Relaxed structures: P-4m2 InGaAs2(001) [zincblende (100)] on F-43m InP(100)

2 cells of InGaAs2(001) on 2 of InP(100), with [110] along [001]; the film is strained by +0.8% and +0.8% in the plane and −0.8% along its normal. The learned potential PET-MAD placed the film on the substrate, for up to three pairs of terminations. DFT then relaxed up to 6 Å on each side of the interface, with the rest of the substrate held and the rest of the film rigid, and the same atoms of each slab alone.

The interface (16 As, 8 Ga, 24 In and 16 P atoms), relaxed in r2SCAN+rVV10:
64
Lattice="4.162 4.162 0 -4.162 4.162 0 0 0 60.48" pbc="T T F"
In -0.001 0.005 7.936
P 0.001 2.387 8.144
P 0.001 5.946 8.141
In -2.08 6.242 9.696
In 2.078 6.242 9.697
P -2.088 4.161 11.185
P 2.088 4.16 11.185
In 0 0 12.648
In 0 4.162 12.648
P 0 2.081 14.12
P 0 6.243 14.12
In -2.081 2.081 15.591
In 2.081 2.081 15.591
P -2.081 4.162 17.063
P 2.081 4.162 17.063
In 0 0 18.534
In 0 4.162 18.534
P 0 2.081 20.006
P 0 6.243 20.006
In -2.081 2.081 21.477
In 2.081 2.081 21.477
P -2.081 4.162 22.949
P 2.081 4.162 22.949
In 0 0 24.42
In 0 4.162 24.42
P 0.001 2.092 25.885
P 0 6.232 25.887
In -2.082 2.085 27.359
In 2.08 2.083 27.358
P -2.179 4.165 28.827
P 2.18 4.163 28.825
Ga -0.001 0.003 30.168
In -0.001 4.164 30.19
As 0.001 1.98 31.623
As 0 6.348 31.623
In -2.082 2.085 33.197
In 2.08 2.085 33.198
As -2.072 4.166 34.778
As 2.067 4.166 34.776
Ga -0.004 0.008 36.128
Ga -0.004 4.17 36.128
As -0.004 2.089 37.48
As -0.004 6.251 37.48
In -2.085 2.089 39.068
In 2.077 2.089 39.068
As -2.085 4.17 40.656
As 2.077 4.17 40.656
Ga -0.004 0.008 42.008
Ga -0.004 4.17 42.008
As -0.004 2.089 43.359
As -0.004 6.251 43.359
In -2.085 2.089 44.948
In 2.077 2.089 44.948
As -2.085 4.17 46.536
As 2.077 4.17 46.536
Ga -0.004 0.008 47.887
Ga -0.004 4.17 47.887
As -0.006 2.085 49.229
As -0.007 6.257 49.231
In -2.086 2.092 50.834
In 2.075 2.091 50.835
As -2.3 4.173 52.511
Ga -0.002 4.176 52.544
As 2.295 4.172 52.512

The strained slab of P-4m2 InGaAs2(001) [zincblende (100)] alone (16 As, 8 Ga and 8 In atoms), relaxed in r2SCAN+rVV10:
32
Lattice="4.162 4.162 0 -4.162 4.162 0 0 0 34.56" pbc="T T F"
Ga -0.003 0.004 6.725
As -0.004 2.296 6.761
As -0.003 6.036 6.761
In -2.085 2.085 8.452
In 2.077 2.085 8.452
As -2.081 4.167 10.051
As 2.074 4.166 10.051
Ga -0.004 0.008 11.397
Ga -0.004 4.17 11.397
As -0.004 2.089 12.748
As -0.004 6.251 12.748
In -2.085 2.089 14.337
In 2.077 2.089 14.337
As -2.085 4.17 15.925
As 2.077 4.17 15.925
Ga -0.004 0.008 17.276
Ga -0.004 4.17 17.276
As -0.004 2.089 18.628
As -0.004 6.251 18.628
In -2.085 2.089 20.216
In 2.077 2.089 20.216
As -2.085 4.17 21.805
As 2.077 4.17 21.805
Ga -0.004 0.008 23.156
Ga -0.004 4.17 23.156
As -0.006 2.085 24.498
As -0.007 6.257 24.5
In -2.086 2.092 26.103
In 2.075 2.091 26.104
As -2.3 4.173 27.779
Ga -0.002 4.176 27.813
As 2.295 4.172 27.78

The interface (16 As, 8 Ga, 24 In and 16 P atoms), relaxed in r2SCAN+rVV10:
64
Lattice="4.162 4.162 0 -4.162 4.162 0 0 0 60.48" pbc="T T F"
In -0.001 0.005 7.931
P 0.001 2.387 8.138
P 0.001 5.946 8.136
In -2.08 6.242 9.691
In 2.078 6.242 9.692
P -2.088 4.161 11.179
P 2.088 4.16 11.18
In 0 0 12.643
In 0 4.162 12.643
P 0 2.081 14.114
P 0 6.243 14.114
In -2.081 2.081 15.586
In 2.081 2.081 15.586
P -2.081 4.162 17.057
P 2.081 4.162 17.057
In 0 0 18.529
In 0 4.162 18.529
P 0 2.081 20
P 0 6.243 20
In -2.081 2.081 21.472
In 2.081 2.081 21.472
P -2.081 4.162 22.943
P 2.081 4.162 22.943
In 0 0 24.415
In 0 4.162 24.415
P 0.001 2.08 25.883
P 0.001 6.242 25.882
In -2.082 2.082 27.354
In 2.082 2.083 27.354
P -2.079 4.163 28.82
P 2.085 4.163 28.82
In 0.001 0.003 30.296
In 0.002 4.164 30.295
As 0.001 2.084 31.871
As 0 6.245 31.869
Ga -2.082 2.087 33.219
Ga 2.08 2.087 33.218
As -2.08 4.168 34.567
As 2.082 4.167 34.566
In 0 0.007 36.146
In 0 4.169 36.146
As 0 2.088 37.734
As 0 6.25 37.734
Ga -2.081 2.088 39.086
Ga 2.081 2.088 39.086
As -2.081 4.169 40.437
As 2.081 4.169 40.437
In 0 0.007 42.025
In 0 4.169 42.025
As 0 2.088 43.614
As 0 6.25 43.614
Ga -2.081 2.088 44.965
Ga 2.081 2.088 44.965
As -2.081 4.169 46.317
As 2.081 4.169 46.317
In 0 0.007 47.905
In 0 4.169 47.905
As 0.003 2.099 49.484
As 0.005 6.237 49.485
Ga -2.078 2.096 50.87
Ga 2.085 2.092 50.87
As -2.465 4.178 52.306
As 2.482 4.178 52.308
In 0.009 4.162 52.549

The strained slab of P-4m2 InGaAs2(001) [zincblende (100)] alone (16 As, 8 Ga and 8 In atoms), relaxed in r2SCAN+rVV10:
32
Lattice="4.162 4.162 0 -4.162 4.162 0 0 0 34.56" pbc="T T F"
In -0.001 0.011 6.685
As 0 2.473 6.99
As 0.001 5.872 6.99
Ga -2.081 2.09 8.435
Ga 2.081 2.089 8.434
As -2.091 4.17 9.815
As 2.09 4.17 9.814
In 0 0.007 11.397
In 0 4.169 11.397
As 0 2.088 12.986
As 0 6.25 12.986
Ga -2.081 2.088 14.337
Ga 2.081 2.088 14.337
As -2.081 4.169 15.688
As 2.081 4.169 15.688
In 0 0.007 17.277
In 0 4.169 17.277
As 0 2.088 18.865
As 0 6.25 18.865
Ga -2.081 2.088 20.216
Ga 2.081 2.088 20.216
As -2.081 4.169 21.568
As 2.081 4.169 21.568
In 0 0.007 23.156
In 0 4.169 23.156
As 0.003 2.099 24.735
As 0.005 6.237 24.736
Ga -2.078 2.096 26.121
Ga 2.085 2.092 26.121
As -2.465 4.178 27.557
As 2.482 4.178 27.559
In 0.009 4.162 27.8

The interface (16 As, 8 Ga, 24 In and 16 P atoms), relaxed in r2SCAN+rVV10:
64
Lattice="4.162 4.162 0 -4.162 4.162 0 0 0 60.48" pbc="T T F"
P 0.004 6.188 7.128
In -1.606 6.25 8.951
In 1.603 6.253 8.961
P -2.086 4.17 10.362
P 2.081 4.167 10.359
In -0.003 0.025 11.857
In -0.002 4.137 11.853
P 0 2.081 13.322
P 0 6.243 13.322
In -2.081 2.081 14.793
In 2.081 2.081 14.793
P -2.081 4.162 16.265
P 2.081 4.162 16.265
In 0 0 17.736
In 0 4.162 17.736
P 0 2.081 19.208
P 0 6.243 19.208
In -2.081 2.081 20.679
In 2.081 2.081 20.679
P -2.081 4.162 22.151
P 2.081 4.162 22.151
In 0 0 23.622
In 0 4.162 23.622
P 0 2.081 25.094
P 0 6.243 25.094
In -2.072 6.242 26.569
In 2.072 6.242 26.569
P -2.082 4.161 28.049
P 2.081 4.161 28.049
In 0 4.174 29.536
In 0 8.309 29.536
Ga 0 6.241 31.048
P 0 2.08 31.131
As -2.031 2.079 32.399
As 2.031 2.079 32.399
In -2.082 4.16 34.009
In 2.08 4.16 34.009
As -0.001 4.178 35.59
As -0.001 8.303 35.59
Ga -0.002 2.078 36.941
Ga -0.002 6.24 36.941
As -2.083 6.24 38.292
As 2.079 6.24 38.292
In -2.083 4.159 39.88
In 2.079 4.159 39.88
As -0.002 4.159 41.469
As -0.002 8.321 41.469
Ga -0.002 2.078 42.82
Ga -0.002 6.24 42.82
As -2.083 6.24 44.172
As 2.079 6.24 44.172
In -2.083 4.159 45.76
In 2.079 4.159 45.76
As -0.002 4.159 47.348
As -0.002 8.321 47.348
Ga -0.002 2.078 48.7
Ga -0.002 6.24 48.7
As -2.077 6.237 50.044
As 2.075 6.239 50.042
In -2.081 4.157 51.647
In 2.082 4.158 51.647
As 0 4.377 53.324
As 0.001 8.106 53.323
Ga 0.004 2.08 53.356
